Relaxed crystal structures

LiSc2AlSn2 (Immm), relaxed in r2SCAN:
{"group": "Immm", "cell": {"a": 4.143, "b": 4.16, "c": 14.688}, "sites": [["Sc", "4i", 0, 0, 0.3394], ["Sn", "4i", 0, 0, 0.137], ["Al", "2b", 0, 0.5, 0.5], ["Li", "2d", 0.5, 0, 0.5]]}

Li4ScCoSn2 (R3m), relaxed in r2SCAN:
{"group": "R3m", "cell": {"a": 4.553, "c": 22.711}, "sites": [["Sn", "3a", 0, 0, 0.006], ["Li", "3a", 0, 0, 0.1333], ["Li", "3a", 0, 0, 0.2601], ["Co", "3a", 0, 0, 0.3775], ["Sn", "3a", 0, 0, 0.4964], ["Li", "3a", 0, 0, 0.6219], ["Sc", "3a", 0, 0, 0.7479], ["Li", "3a", 0, 0, 0.8787]]}

Li4ScRhSn2 (R3m), relaxed in r2SCAN:
{"group": "R3m", "cell": {"a": 4.578, "c": 22.625}, "sites": [["Sn", "3a", 0, 0, 0.006], ["Li", "3a", 0, 0, 0.1322], ["Li", "3a", 0, 0, 0.2529], ["Rh", "3a", 0, 0, 0.3735], ["Sn", "3a", 0, 0, 0.497], ["Li", "3a", 0, 0, 0.6235], ["Sc", "3a", 0, 0, 0.7482], ["Li", "3a", 0, 0, 0.8789]]}

Li4MgNiSn2 (R3m), relaxed in r2SCAN:
{"group": "R3m", "cell": {"a": 4.488, "c": 22.402}, "sites": [["Sn", "3a", 0, 0, 0.007], ["Li", "3a", 0, 0, 0.1297], ["Li", "3a", 0, 0, 0.2593], ["Ni", "3a", 0, 0, 0.381], ["Sn", "3a", 0, 0, 0.4998], ["Li", "3a", 0, 0, 0.6267], ["Mg", "3a", 0, 0, 0.7504], ["Li", "3a", 0, 0, 0.8801]]}

Li4MgNiSn2 (P-4m2), relaxed in r2SCAN:
{"group": "P-4m2", "cell": {"a": 4.455, "c": 6.787}, "sites": [["Ni", "1a", 0, 0, 0], ["Li", "1b", 0.5, 0.5, 0], ["Mg", "1c", 0.5, 0.5, 0.5], ["Li", "1d", 0, 0, 0.5], ["Sn", "2g", 0, 0.5, 0.2197], ["Li", "2g", 0, 0.5, 0.7907]]}

Li4MgNiSn2 (Pmm2), relaxed in r2SCAN:
{"group": "Pmm2", "cell": {"a": 4.511, "b": 4.444, "c": 6.531}, "sites": [["Ni", "1a", 0, 0, 0], ["Li", "1d", 0.5, 0.5, 0.0132], ["Li", "1d", 0.5, 0.5, 0.4917], ["Li", "1a", 0, 0, 0.4878], ["Sn", "1b", 0, 0.5, 0.2343], ["Sn", "1c", 0.5, 0, 0.7697], ["Mg", "1b", 0, 0.5, 0.772], ["Li", "1c", 0.5, 0, 0.2255]]}

Li2ScVSn2 (P-3m1), relaxed in r2SCAN:
{"group": "P-3m1", "cell": {"a": 4.561, "c": 6.191}, "sites": [["Sc", "1a", 0, 0, 0], ["V", "1b", 0, 0, 0.5], ["Sn", "2d", "1/3", "2/3", 0.2525], ["Li", "2d", "1/3", "2/3", 0.7186]]}

Li2ScNbSn2 (P-3m1), relaxed in r2SCAN:
{"group": "P-3m1", "cell": {"a": 4.52, "c": 6.281}, "sites": [["Sc", "1a", 0, 0, 0], ["Nb", "1b", 0, 0, 0.5], ["Sn", "2d", "1/3", "2/3", 0.2566], ["Li", "2d", "1/3", "2/3", 0.7425]]}
